Relaxed surfaces of SiC (P63mc)

Miller indices refer to the conventional cell with roughly a = 3.1 Å, c = 20.1 Å. A slab's termination, or an adsorbate's site, needn't be the most stable one. Unless it was free, the lattice is the bulk crystal's, which may come from another functional.

A (11-20) slab with CO added as an adsorbate (C41OSi40), relaxed in r2SCAN with the first 48 atoms held:
82
Lattice="5.333 0 0 0 20.1367 0 0 0 19.878" pbc="T T F"
C 2.669 1.852 5.614
C 4.451 4.349 5.588
C 4.441 9.415 5.606
C 2.664 11.92 5.614
C 0.882 14.418 5.588
C 0.892 19.484 5.606
C 0.854 6.854 5.67
C 4.479 16.922 5.67
Si 4.251 2.613 5.836
Si 4.621 7.67 5.828
Si 1.082 12.681 5.836
Si 0.712 17.738 5.828
Si 2.469 0.114 5.855
Si 0.694 5.117 5.852
Si 2.864 10.182 5.855
Si 4.639 15.186 5.852
C 0.006 1.859 7.13
Si 1.769 2.502 7.095
C 1.8 4.379 7.135
Si 3.568 5.015 7.085
C 3.552 6.9 7.129
Si 1.792 7.524 7.113
C 1.775 9.403 7.13
Si 0.015 10.052 7.097
C 5.327 11.928 7.13
Si 3.564 12.57 7.095
C 3.533 14.448 7.135
Si 1.765 15.083 7.085
C 1.781 16.969 7.129
Si 3.541 17.593 7.113
C 3.558 19.472 7.13
Si 5.318 20.12 7.097
C 2.636 1.892 8.689
Si 4.423 2.513 8.689
C 4.434 4.407 8.689
Si 0.892 5.028 8.689
C 0.922 6.922 8.689
Si 4.473 7.549 8.689
C 4.48 9.44 8.689
Si 2.695 10.066 8.689
C 2.697 11.96 8.689
Si 0.91 12.582 8.689
C 0.899 14.476 8.689
Si 4.441 15.096 8.689
C 4.411 16.991 8.689
Si 0.86 17.617 8.689
C 0.853 19.508 8.689
Si 2.638 20.134 8.689
C 1.804 4.384 10.241
C 3.556 6.909 10.247
C 1.776 9.411 10.246
C 3.524 14.436 10.228
C 1.779 16.96 10.22
C 3.531 19.484 10.243
Si 5.279 20.126 10.213
C 0.006 1.861 10.26
Si 1.783 2.504 10.289
Si 3.573 5.026 10.289
Si 1.796 7.533 10.263
Si 0.016 10.057 10.282
C 5.33 11.934 10.251
Si 3.562 12.566 10.279
Si 1.764 15.078 10.27
Si 3.542 17.588 10.266
Si 4.256 2.659 11.549
Si 0.708 5.139 11.522
Si 4.627 7.677 11.55
Si 2.863 10.187 11.525
Si 1.085 12.693 11.548
Si 4.599 15.162 11.537
Si 2.645 0.148 11.685
C 0.867 6.874 11.712
C 4.445 16.892 11.703
Si 0.781 17.48 11.694
C 0.904 19.514 11.659
C 2.684 1.906 11.785
C 4.463 4.388 11.789
C 4.441 9.421 11.772
C 2.665 11.926 11.767
C 0.873 14.435 11.78
C 1.522 18.803 12.673
O 2.717 19.282 13.087

A (11-20) slab with CO added as an adsorbate (C41OSi40), relaxed in r2SCAN with the first 48 atoms held:
82
Lattice="5.333 0 0 0 20.1367 0 0 0 19.878" pbc="T T F"
C 2.669 1.852 5.614
C 4.451 4.349 5.588
C 4.441 9.415 5.606
C 2.664 11.92 5.614
C 0.882 14.418 5.588
C 0.892 19.484 5.606
C 0.854 6.854 5.67
C 4.479 16.922 5.67
Si 4.251 2.613 5.836
Si 4.621 7.67 5.828
Si 1.082 12.681 5.836
Si 0.712 17.738 5.828
Si 2.469 0.114 5.855
Si 0.694 5.117 5.852
Si 2.864 10.182 5.855
Si 4.639 15.186 5.852
C 0.006 1.859 7.13
Si 1.769 2.502 7.095
C 1.8 4.379 7.135
Si 3.568 5.015 7.085
C 3.552 6.9 7.129
Si 1.792 7.524 7.113
C 1.775 9.403 7.13
Si 0.015 10.052 7.097
C 5.327 11.928 7.13
Si 3.564 12.57 7.095
C 3.533 14.448 7.135
Si 1.765 15.083 7.085
C 1.781 16.969 7.129
Si 3.541 17.593 7.113
C 3.558 19.472 7.13
Si 5.318 20.12 7.097
C 2.636 1.892 8.689
Si 4.423 2.513 8.689
C 4.434 4.407 8.689
Si 0.892 5.028 8.689
C 0.922 6.922 8.689
Si 4.473 7.549 8.689
C 4.48 9.44 8.689
Si 2.695 10.066 8.689
C 2.697 11.96 8.689
Si 0.91 12.582 8.689
C 0.899 14.476 8.689
Si 4.441 15.096 8.689
C 4.411 16.991 8.689
Si 0.86 17.617 8.689
C 0.853 19.508 8.689
Si 2.638 20.134 8.689
Si 5.263 0.049 10.143
C 0.001 1.884 10.204
C 1.808 4.379 10.243
C 1.775 9.405 10.245
C 5.321 11.936 10.247
C 3.516 14.463 10.244
C 3.521 19.465 10.199
Si 1.78 2.493 10.284
Si 3.591 4.982 10.325
C 3.561 6.888 10.255
Si 1.798 7.514 10.269
Si 0.013 10.05 10.282
Si 3.554 12.573 10.283
Si 1.744 15.097 10.304
C 1.75 17.019 10.283
Si 3.529 17.61 10.253
Si 0.707 5.112 11.541
Si 2.862 10.179 11.522
Si 1.075 12.683 11.542
Si 4.616 15.185 11.532
Si 4.63 7.662 11.55
Si 0.64 17.737 11.577
C 2.702 1.872 11.715
Si 4.361 2.53 11.726
C 0.865 6.86 11.717
C 4.424 16.927 11.738
Si 2.819 0.124 11.769
C 4.489 4.319 11.819
C 4.44 9.417 11.769
C 2.657 11.926 11.765
C 0.863 14.429 11.795
C 0.83 19.55 11.939
C 5.041 0.193 12.503
O 5.23 1.407 12.874

A (11-20) slab with CO added as an adsorbate (C41OSi40), relaxed in r2SCAN with the first 48 atoms held:
82
Lattice="5.333 0 0 0 20.1367 0 0 0 19.878" pbc="T T F"
C 2.669 1.852 5.614
C 4.451 4.349 5.588
C 4.441 9.415 5.606
C 2.664 11.92 5.614
C 0.882 14.418 5.588
C 0.892 19.484 5.606
C 0.854 6.854 5.67
C 4.479 16.922 5.67
Si 4.251 2.613 5.836
Si 4.621 7.67 5.828
Si 1.082 12.681 5.836
Si 0.712 17.738 5.828
Si 2.469 0.114 5.855
Si 0.694 5.117 5.852
Si 2.864 10.182 5.855
Si 4.639 15.186 5.852
C 0.006 1.859 7.13
Si 1.769 2.502 7.095
C 1.8 4.379 7.135
Si 3.568 5.015 7.085
C 3.552 6.9 7.129
Si 1.792 7.524 7.113
C 1.775 9.403 7.13
Si 0.015 10.052 7.097
C 5.327 11.928 7.13
Si 3.564 12.57 7.095
C 3.533 14.448 7.135
Si 1.765 15.083 7.085
C 1.781 16.969 7.129
Si 3.541 17.593 7.113
C 3.558 19.472 7.13
Si 5.318 20.12 7.097
C 2.636 1.892 8.689
Si 4.423 2.513 8.689
C 4.434 4.407 8.689
Si 0.892 5.028 8.689
C 0.922 6.922 8.689
Si 4.473 7.549 8.689
C 4.48 9.44 8.689
Si 2.695 10.066 8.689
C 2.697 11.96 8.689
Si 0.91 12.582 8.689
C 0.899 14.476 8.689
Si 4.441 15.096 8.689
C 4.411 16.991 8.689
Si 0.86 17.617 8.689
C 0.853 19.508 8.689
Si 2.638 20.134 8.689
C 5.327 1.866 10.225
C 1.803 4.379 10.247
C 1.775 9.404 10.246
C 5.326 11.93 10.247
C 3.53 14.453 10.245
C 3.552 19.473 10.245
Si 5.31 -0.001 10.257
Si 1.767 2.501 10.274
Si 3.578 5.003 10.303
C 3.554 6.895 10.251
Si 1.794 7.522 10.266
Si 0.014 10.052 10.281
Si 3.562 12.572 10.283
Si 1.76 15.087 10.296
C 1.773 16.979 10.257
Si 3.537 17.594 10.265
Si 2.465 0.12 11.518
Si 0.693 5.118 11.532
Si 4.623 7.669 11.547
Si 2.863 10.182 11.522
Si 1.08 12.683 11.541
Si 4.636 15.189 11.527
Si 0.695 17.75 11.554
Si 4.336 2.558 11.656
C 0.857 6.858 11.71
C 4.469 16.927 11.716
C 2.665 1.852 11.775
C 4.459 4.339 11.797
C 4.44 9.417 11.771
C 2.662 11.922 11.765
C 0.878 14.421 11.791
C 0.871 19.507 11.777
C 0.004 1.849 13.243
O 0.249 1.682 14.334

A (11-20) slab with CO added as an adsorbate (C41OSi40), relaxed in HSE06+D4 with the first 48 atoms held:
82
Lattice="5.333 0 0 0 20.1367 0 0 0 19.878" pbc="T T F"
C 2.669 1.852 5.614
C 4.451 4.349 5.588
C 4.441 9.415 5.606
C 2.664 11.92 5.614
C 0.882 14.418 5.588
C 0.892 19.484 5.606
C 0.854 6.854 5.67
C 4.479 16.922 5.67
Si 4.251 2.613 5.836
Si 4.621 7.67 5.828
Si 1.082 12.681 5.836
Si 0.712 17.738 5.828
Si 2.469 0.114 5.855
Si 0.694 5.117 5.852
Si 2.864 10.182 5.855
Si 4.639 15.186 5.852
C 0.006 1.859 7.13
Si 1.769 2.502 7.095
C 1.8 4.379 7.135
Si 3.568 5.015 7.085
C 3.552 6.9 7.129
Si 1.792 7.524 7.113
C 1.775 9.403 7.13
Si 0.015 10.052 7.097
C 5.327 11.928 7.13
Si 3.564 12.57 7.095
C 3.533 14.448 7.135
Si 1.765 15.083 7.085
C 1.781 16.969 7.129
Si 3.541 17.593 7.113
C 3.558 19.472 7.13
Si 5.318 20.12 7.097
C 2.636 1.892 8.689
Si 4.423 2.513 8.689
C 4.434 4.407 8.689
Si 0.892 5.028 8.689
C 0.922 6.922 8.689
Si 4.473 7.549 8.689
C 4.48 9.44 8.689
Si 2.695 10.066 8.689
C 2.697 11.96 8.689
Si 0.91 12.582 8.689
C 0.899 14.476 8.689
Si 4.441 15.096 8.689
C 4.411 16.991 8.689
Si 0.86 17.617 8.689
C 0.853 19.508 8.689
Si 2.638 20.134 8.689
C 0.008 1.859 10.246
C 1.804 4.383 10.228
C 3.547 6.908 10.233
Si 1.794 7.533 10.247
C 1.772 9.408 10.232
C 5.328 11.933 10.238
C 3.524 14.434 10.215
C 1.786 16.958 10.202
C 3.534 19.482 10.227
Si 5.276 20.127 10.196
Si 1.78 2.505 10.272
Si 3.567 5.028 10.271
Si 0.017 10.059 10.265
Si 3.565 12.568 10.262
Si 1.769 15.08 10.252
Si 3.544 17.588 10.251
Si 4.252 2.663 11.514
Si 0.696 5.144 11.486
Si 4.626 7.681 11.515
Si 2.864 10.189 11.492
Si 1.091 12.697 11.513
Si 4.61 15.165 11.5
C 0.903 19.512 11.633
Si 2.644 0.15 11.654
C 0.858 6.874 11.687
C 4.436 9.42 11.744
C 2.662 11.924 11.74
C 4.449 16.888 11.68
Si 0.78 17.48 11.659
C 2.687 1.906 11.757
C 4.462 4.387 11.76
C 0.876 14.434 11.753
C 1.525 18.798 12.632
O 2.704 19.284 13.053

A (11-20) slab with O added as an adsorbate (C40OSi40), relaxed in r2SCAN with the first 48 atoms held:
81
Lattice="5.333 0 0 0 20.1367 0 0 0 19.878" pbc="T T F"
C 2.669 1.852 5.614
C 4.451 4.349 5.588
C 4.441 9.415 5.606
C 2.664 11.92 5.614
C 0.882 14.418 5.588
C 0.892 19.484 5.606
C 0.854 6.854 5.67
C 4.479 16.922 5.67
Si 4.251 2.613 5.836
Si 4.621 7.67 5.828
Si 1.082 12.681 5.836
Si 0.712 17.738 5.828
Si 2.469 0.114 5.855
Si 0.694 5.117 5.852
Si 2.864 10.182 5.855
Si 4.639 15.186 5.852
C 0.006 1.859 7.13
Si 1.769 2.502 7.095
C 1.8 4.379 7.135
Si 3.568 5.015 7.085
C 3.552 6.9 7.129
Si 1.792 7.524 7.113
C 1.775 9.403 7.13
Si 0.015 10.052 7.097
C 5.327 11.928 7.13
Si 3.564 12.57 7.095
C 3.533 14.448 7.135
Si 1.765 15.083 7.085
C 1.781 16.969 7.129
Si 3.541 17.593 7.113
C 3.558 19.472 7.13
Si 5.318 20.12 7.097
C 2.636 1.892 8.689
Si 4.423 2.513 8.689
C 4.434 4.407 8.689
Si 0.892 5.028 8.689
C 0.922 6.922 8.689
Si 4.473 7.549 8.689
C 4.48 9.44 8.689
Si 2.695 10.066 8.689
C 2.697 11.96 8.689
Si 0.91 12.582 8.689
C 0.899 14.476 8.689
Si 4.441 15.096 8.689
C 4.411 16.991 8.689
Si 0.86 17.617 8.689
C 0.853 19.508 8.689
Si 2.638 20.134 8.689
C 1.801 4.379 10.243
C 3.553 6.9 10.249
C 1.778 9.404 10.247
C 5.328 11.925 10.245
C 3.521 14.445 10.227
Si 3.526 17.6 10.222
C 3.558 19.476 10.242
C 0.008 1.856 10.25
Si 1.77 2.505 10.281
Si 3.569 5.017 10.293
Si 1.794 7.527 10.265
Si 0.017 10.052 10.28
Si 3.562 12.571 10.276
Si 1.752 15.065 10.308
C 1.773 16.959 10.255
Si 5.32 20.117 10.281
Si 2.477 0.127 11.518
Si 4.256 2.618 11.542
Si 0.698 5.12 11.527
Si 2.869 10.183 11.524
Si 4.624 7.672 11.55
Si 1.08 12.672 11.551
Si 4.558 15.089 11.62
Si 0.771 17.736 11.59
C 0.857 6.854 11.707
C 4.497 16.913 11.665
C 2.674 1.859 11.764
C 4.455 4.351 11.788
C 4.446 9.414 11.773
C 2.67 11.919 11.762
C 0.855 14.4 11.785
C 0.904 19.485 11.776
O 3.833 16.127 12.73

A (11-20) slab with O added as an adsorbate (C40OSi40), relaxed in r2SCAN with the first 48 atoms held:
81
Lattice="5.333 0 0 0 20.1367 0 0 0 19.878" pbc="T T F"
C 2.669 1.852 5.614
C 4.451 4.349 5.588
C 4.441 9.415 5.606
C 2.664 11.92 5.614
C 0.882 14.418 5.588
C 0.892 19.484 5.606
C 0.854 6.854 5.67
C 4.479 16.922 5.67
Si 4.251 2.613 5.836
Si 4.621 7.67 5.828
Si 1.082 12.681 5.836
Si 0.712 17.738 5.828
Si 2.469 0.114 5.855
Si 0.694 5.117 5.852
Si 2.864 10.182 5.855
Si 4.639 15.186 5.852
C 0.006 1.859 7.13
Si 1.769 2.502 7.095
C 1.8 4.379 7.135
Si 3.568 5.015 7.085
C 3.552 6.9 7.129
Si 1.792 7.524 7.113
C 1.775 9.403 7.13
Si 0.015 10.052 7.097
C 5.327 11.928 7.13
Si 3.564 12.57 7.095
C 3.533 14.448 7.135
Si 1.765 15.083 7.085
C 1.781 16.969 7.129
Si 3.541 17.593 7.113
C 3.558 19.472 7.13
Si 5.318 20.12 7.097
C 2.636 1.892 8.689
Si 4.423 2.513 8.689
C 4.434 4.407 8.689
Si 0.892 5.028 8.689
C 0.922 6.922 8.689
Si 4.473 7.549 8.689
C 4.48 9.44 8.689
Si 2.695 10.066 8.689
C 2.697 11.96 8.689
Si 0.91 12.582 8.689
C 0.899 14.476 8.689
Si 4.441 15.096 8.689
C 4.411 16.991 8.689
Si 0.86 17.617 8.689
C 0.853 19.508 8.689
Si 2.638 20.134 8.689
C 0.013 1.854 10.224
C 1.808 4.376 10.242
C 1.775 9.403 10.248
C 5.324 11.934 10.248
C 3.521 14.46 10.243
C 3.531 19.468 10.242
Si 5.298 20.133 10.201
Si 1.778 2.497 10.288
Si 3.581 4.994 10.309
C 3.556 6.89 10.255
Si 1.795 7.518 10.268
Si 0.014 10.053 10.282
Si 3.558 12.576 10.282
Si 1.75 15.099 10.299
C 1.758 17.011 10.262
Si 3.534 17.594 10.271
Si 0.705 5.108 11.532
Si 2.863 10.183 11.523
Si 1.079 12.687 11.543
Si 4.618 15.186 11.54
Si 2.577 0.131 11.626
Si 4.306 2.552 11.594
Si 4.624 7.666 11.551
Si 0.688 17.713 11.619
C 0.856 6.85 11.71
C 4.44 16.921 11.734
C 2.677 1.873 11.77
C 4.481 4.312 11.793
C 4.44 9.415 11.77
C 2.66 11.924 11.763
C 0.869 14.427 11.79
C 0.806 19.565 11.888
O 5.203 0.106 12.585

A (11-20) slab with O added as an adsorbate (C40OSi40, net moment 2 μB), relaxed in r2SCAN with the first 48 atoms held:
81
Lattice="5.333 0 0 0 20.1367 0 0 0 19.878" pbc="T T F"
C 2.669 1.852 5.614
C 4.451 4.349 5.588
C 4.441 9.415 5.606
C 2.664 11.92 5.614
C 0.882 14.418 5.588
C 0.892 19.484 5.606
C 0.854 6.854 5.67
C 4.479 16.922 5.67
Si 4.251 2.613 5.836
Si 4.621 7.67 5.828
Si 1.082 12.681 5.836
Si 0.712 17.738 5.828
Si 2.469 0.114 5.855
Si 0.694 5.117 5.852
Si 2.864 10.182 5.855
Si 4.639 15.186 5.852
C 0.006 1.859 7.13
Si 1.769 2.502 7.095
C 1.8 4.379 7.135
Si 3.568 5.015 7.085
C 3.552 6.9 7.129
Si 1.792 7.524 7.113
C 1.775 9.403 7.13
Si 0.015 10.052 7.097
C 5.327 11.928 7.13
Si 3.564 12.57 7.095
C 3.533 14.448 7.135
Si 1.765 15.083 7.085
C 1.781 16.969 7.129
Si 3.541 17.593 7.113
C 3.558 19.472 7.13
Si 5.318 20.12 7.097
C 2.636 1.892 8.689
Si 4.423 2.513 8.689
C 4.434 4.407 8.689
Si 0.892 5.028 8.689
C 0.922 6.922 8.689
Si 4.473 7.549 8.689
C 4.48 9.44 8.689
Si 2.695 10.066 8.689
C 2.697 11.96 8.689
Si 0.91 12.582 8.689
C 0.899 14.476 8.689
Si 4.441 15.096 8.689
C 4.411 16.991 8.689
Si 0.86 17.617 8.689
C 0.853 19.508 8.689
Si 2.638 20.134 8.689
Si 5.171 0.06 10.126
C 5.306 1.901 10.22
C 3.548 6.886 10.248
C 1.777 9.394 10.247
C 5.331 11.918 10.243
C 1.83 16.996 10.241
C 3.483 19.475 10.189
Si 1.775 2.432 10.322
C 1.803 4.336 10.263
Si 3.563 4.995 10.298
Si 1.792 7.512 10.268
Si 0.018 10.042 10.281
Si 3.573 12.576 10.285
C 3.556 14.459 10.26
Si 1.791 15.117 10.297
Si 3.611 17.624 10.274
Si 0.684 5.087 11.529
Si 4.621 7.65 11.547
Si 2.873 10.164 11.52
Si 1.098 12.656 11.527
C 0.739 19.602 11.484
Si 4.229 2.576 11.571
Si 4.684 15.184 11.556
C 4.728 16.948 11.647
C 0.849 6.828 11.703
Si 2.482 19.977 11.725
C 2.703 1.693 11.807
C 4.434 4.325 11.801
C 4.448 9.398 11.769
C 2.676 11.902 11.758
C 0.917 14.393 11.779
Si 1.06 17.86 11.758
O 2.466 18.448 12.645

A (11-20) slab with O added as an adsorbate (C40OSi40, net moment 2 μB), relaxed in r2SCAN with the first 48 atoms held:
81
Lattice="5.333 0 0 0 20.1367 0 0 0 19.878" pbc="T T F"
C 2.669 1.852 5.614
C 4.451 4.349 5.588
C 4.441 9.415 5.606
C 2.664 11.92 5.614
C 0.882 14.418 5.588
C 0.892 19.484 5.606
C 0.854 6.854 5.67
C 4.479 16.922 5.67
Si 4.251 2.613 5.836
Si 4.621 7.67 5.828
Si 1.082 12.681 5.836
Si 0.712 17.738 5.828
Si 2.469 0.114 5.855
Si 0.694 5.117 5.852
Si 2.864 10.182 5.855
Si 4.639 15.186 5.852
C 0.006 1.859 7.13
Si 1.769 2.502 7.095
C 1.8 4.379 7.135
Si 3.568 5.015 7.085
C 3.552 6.9 7.129
Si 1.792 7.524 7.113
C 1.775 9.403 7.13
Si 0.015 10.052 7.097
C 5.327 11.928 7.13
Si 3.564 12.57 7.095
C 3.533 14.448 7.135
Si 1.765 15.083 7.085
C 1.781 16.969 7.129
Si 3.541 17.593 7.113
C 3.558 19.472 7.13
Si 5.318 20.12 7.097
C 2.636 1.892 8.689
Si 4.423 2.513 8.689
C 4.434 4.407 8.689
Si 0.892 5.028 8.689
C 0.922 6.922 8.689
Si 4.473 7.549 8.689
C 4.48 9.44 8.689
Si 2.695 10.066 8.689
C 2.697 11.96 8.689
Si 0.91 12.582 8.689
C 0.899 14.476 8.689
Si 4.441 15.096 8.689
C 4.411 16.991 8.689
Si 0.86 17.617 8.689
C 0.853 19.508 8.689
Si 2.638 20.134 8.689
C 0.014 1.845 10.237
C 1.81 4.379 10.247
C 3.559 6.929 10.212
C 1.778 9.41 10.242
Si 0.033 10.059 10.226
C 0.001 11.933 10.25
C 3.531 14.448 10.245
C 1.78 16.97 10.248
C 3.558 19.47 10.245
Si 1.773 2.504 10.28
Si 3.568 5.047 10.293
Si 1.791 7.522 10.273
Si 3.568 12.573 10.281
Si 1.763 15.089 10.29
Si 3.538 17.596 10.263
Si 5.32 20.115 10.278
Si 2.47 0.11 11.524
Si 4.259 2.594 11.522
Si 2.816 10.205 11.53
Si 1.08 12.706 11.542
Si 4.632 15.195 11.528
Si 0.719 5.091 11.559
C 0.734 6.865 11.633
C 4.394 9.386 11.626
Si 0.71 17.74 11.551
C 4.478 4.322 11.737
C 4.474 16.928 11.706
C 2.675 1.845 11.756
C 2.661 11.938 11.777
C 0.877 14.434 11.792
C 0.892 19.482 11.772
Si 4.33 7.535 11.911
O 3.34 7.168 13.067

A (11-20) slab with S added as an adsorbate (C40SSi40), relaxed in r2SCAN with the first 48 atoms held:
81
Lattice="5.333 0 0 0 20.1367 0 0 0 19.878" pbc="T T F"
C 2.669 1.852 5.614
C 4.451 4.349 5.588
C 4.441 9.415 5.606
C 2.664 11.92 5.614
C 0.882 14.418 5.588
C 0.892 19.484 5.606
C 0.854 6.854 5.67
C 4.479 16.922 5.67
Si 4.251 2.613 5.836
Si 4.621 7.67 5.828
Si 1.082 12.681 5.836
Si 0.712 17.738 5.828
Si 2.469 0.114 5.855
Si 0.694 5.117 5.852
Si 2.864 10.182 5.855
Si 4.639 15.186 5.852
C 0.006 1.859 7.13
Si 1.769 2.502 7.095
C 1.8 4.379 7.135
Si 3.568 5.015 7.085
C 3.552 6.9 7.129
Si 1.792 7.524 7.113
C 1.775 9.403 7.13
Si 0.015 10.052 7.097
C 5.327 11.928 7.13
Si 3.564 12.57 7.095
C 3.533 14.448 7.135
Si 1.765 15.083 7.085
C 1.781 16.969 7.129
Si 3.541 17.593 7.113
C 3.558 19.472 7.13
Si 5.318 20.12 7.097
C 2.636 1.892 8.689
Si 4.423 2.513 8.689
C 4.434 4.407 8.689
Si 0.892 5.028 8.689
C 0.922 6.922 8.689
Si 4.473 7.549 8.689
C 4.48 9.44 8.689
Si 2.695 10.066 8.689
C 2.697 11.96 8.689
Si 0.91 12.582 8.689
C 0.899 14.476 8.689
Si 4.441 15.096 8.689
C 4.411 16.991 8.689
Si 0.86 17.617 8.689
C 0.853 19.508 8.689
Si 2.638 20.134 8.689
Si 5.308 0.017 10.183
C 5.327 1.861 10.205
C 1.805 4.382 10.235
C 1.775 9.4 10.248
C 5.323 11.934 10.249
C 3.522 14.464 10.248
C 3.535 19.476 10.233
Si 1.756 2.507 10.271
Si 3.589 4.973 10.324
C 3.558 6.881 10.259
Si 1.795 7.508 10.272
Si 0.014 10.049 10.283
Si 3.557 12.573 10.284
Si 1.75 15.097 10.301
C 1.762 17.014 10.273
Si 3.538 17.61 10.263
Si 0.703 5.094 11.54
Si 2.863 10.177 11.523
Si 1.078 12.683 11.543
Si 4.625 15.19 11.535
Si 4.626 7.658 11.552
Si 0.676 17.73 11.592
Si 2.696 0.155 11.705
C 2.626 1.904 11.744
Si 4.319 2.486 11.667
C 0.855 6.843 11.715
C 4.445 16.932 11.738
C 4.491 4.278 11.809
C 4.441 9.413 11.77
C 2.659 11.923 11.764
C 0.87 14.428 11.793
C 0.855 19.556 11.849
S 4.94 0.269 12.942

A (11-20) slab with S added as an adsorbate (C40SSi40), relaxed in r2SCAN with the first 48 atoms held:
81
Lattice="5.333 0 0 0 20.1367 0 0 0 19.878" pbc="T T F"
C 2.669 1.852 5.614
C 4.451 4.349 5.588
C 4.441 9.415 5.606
C 2.664 11.92 5.614
C 0.882 14.418 5.588
C 0.892 19.484 5.606
C 0.854 6.854 5.67
C 4.479 16.922 5.67
Si 4.251 2.613 5.836
Si 4.621 7.67 5.828
Si 1.082 12.681 5.836
Si 0.712 17.738 5.828
Si 2.469 0.114 5.855
Si 0.694 5.117 5.852
Si 2.864 10.182 5.855
Si 4.639 15.186 5.852
C 0.006 1.859 7.13
Si 1.769 2.502 7.095
C 1.8 4.379 7.135
Si 3.568 5.015 7.085
C 3.552 6.9 7.129
Si 1.792 7.524 7.113
C 1.775 9.403 7.13
Si 0.015 10.052 7.097
C 5.327 11.928 7.13
Si 3.564 12.57 7.095
C 3.533 14.448 7.135
Si 1.765 15.083 7.085
C 1.781 16.969 7.129
Si 3.541 17.593 7.113
C 3.558 19.472 7.13
Si 5.318 20.12 7.097
C 2.636 1.892 8.689
Si 4.423 2.513 8.689
C 4.434 4.407 8.689
Si 0.892 5.028 8.689
C 0.922 6.922 8.689
Si 4.473 7.549 8.689
C 4.48 9.44 8.689
Si 2.695 10.066 8.689
C 2.697 11.96 8.689
Si 0.91 12.582 8.689
C 0.899 14.476 8.689
Si 4.441 15.096 8.689
C 4.411 16.991 8.689
Si 0.86 17.617 8.689
C 0.853 19.508 8.689
Si 2.638 20.134 8.689
C 0.01 1.866 10.237
C 3.548 6.904 10.248
C 1.767 9.414 10.249
C 5.314 11.942 10.248
C 1.751 16.979 10.231
Si 3.532 17.636 10.191
C 3.545 19.482 10.204
Si 1.787 2.467 10.312
C 1.804 4.367 10.253
Si 3.57 5.007 10.298
Si 1.787 7.524 10.268
Si 0.006 10.058 10.282
Si 3.553 12.583 10.282
C 3.518 14.473 10.264
Si 1.748 15.117 10.272
Si 5.306 20.129 10.271
Si 0.689 5.112 11.524
Si 4.613 7.671 11.548
Si 2.848 10.196 11.525
Si 1.059 12.714 11.529
Si 4.259 2.595 11.552
Si 4.582 15.207 11.571
Si 2.531 20.134 11.645
C 0.846 6.86 11.71
Si 0.949 17.787 11.739
C 0.847 19.543 11.75
C 2.706 1.79 11.782
C 4.45 4.346 11.79
C 4.425 9.429 11.769
C 2.638 11.95 11.763
C 0.84 14.474 11.773
C 4.399 17.044 11.826
S 3.144 17.86 12.952

A (11-20) slab with S added as an adsorbate (C40SSi40), relaxed in r2SCAN with the first 48 atoms held:
81
Lattice="5.333 0 0 0 20.1367 0 0 0 19.878" pbc="T T F"
C 2.669 1.852 5.614
C 4.451 4.349 5.588
C 4.441 9.415 5.606
C 2.664 11.92 5.614
C 0.882 14.418 5.588
C 0.892 19.484 5.606
C 0.854 6.854 5.67
C 4.479 16.922 5.67
Si 4.251 2.613 5.836
Si 4.621 7.67 5.828
Si 1.082 12.681 5.836
Si 0.712 17.738 5.828
Si 2.469 0.114 5.855
Si 0.694 5.117 5.852
Si 2.864 10.182 5.855
Si 4.639 15.186 5.852
C 0.006 1.859 7.13
Si 1.769 2.502 7.095
C 1.8 4.379 7.135
Si 3.568 5.015 7.085
C 3.552 6.9 7.129
Si 1.792 7.524 7.113
C 1.775 9.403 7.13
Si 0.015 10.052 7.097
C 5.327 11.928 7.13
Si 3.564 12.57 7.095
C 3.533 14.448 7.135
Si 1.765 15.083 7.085
C 1.781 16.969 7.129
Si 3.541 17.593 7.113
C 3.558 19.472 7.13
Si 5.318 20.12 7.097
C 2.636 1.892 8.689
Si 4.423 2.513 8.689
C 4.434 4.407 8.689
Si 0.892 5.028 8.689
C 0.922 6.922 8.689
Si 4.473 7.549 8.689
C 4.48 9.44 8.689
Si 2.695 10.066 8.689
C 2.697 11.96 8.689
Si 0.91 12.582 8.689
C 0.899 14.476 8.689
Si 4.441 15.096 8.689
C 4.411 16.991 8.689
Si 0.86 17.617 8.689
C 0.853 19.508 8.689
Si 2.638 20.134 8.689
C 0.006 1.86 10.247
C 1.799 4.381 10.244
C 3.547 6.903 10.25
C 1.736 9.396 10.226
C 0.006 11.911 10.218
Si 3.633 12.619 10.218
C 3.552 14.47 10.24
C 3.559 19.47 10.247
Si 1.769 2.504 10.283
Si 3.567 5.017 10.293
Si 1.782 7.52 10.263
Si 5.309 10.035 10.282
Si 1.765 15.071 10.299
C 1.783 16.962 10.254
Si 3.544 17.59 10.267
Si 5.319 20.122 10.281
Si 2.472 0.116 11.522
Si 4.251 2.616 11.541
Si 0.692 5.123 11.527
Si 4.664 15.194 11.537
Si 0.716 17.745 11.55
Si 4.605 7.676 11.566
Si 2.76 10.1 11.579
C 2.671 11.917 11.565
Si 1.001 12.624 11.595
C 0.846 6.86 11.708
C 4.486 16.928 11.714
C 2.67 1.853 11.764
C 4.451 4.352 11.79
C 4.392 9.414 11.775
C 0.889 14.391 11.798
C 0.894 19.488 11.771
S 1.997 11.44 13.263
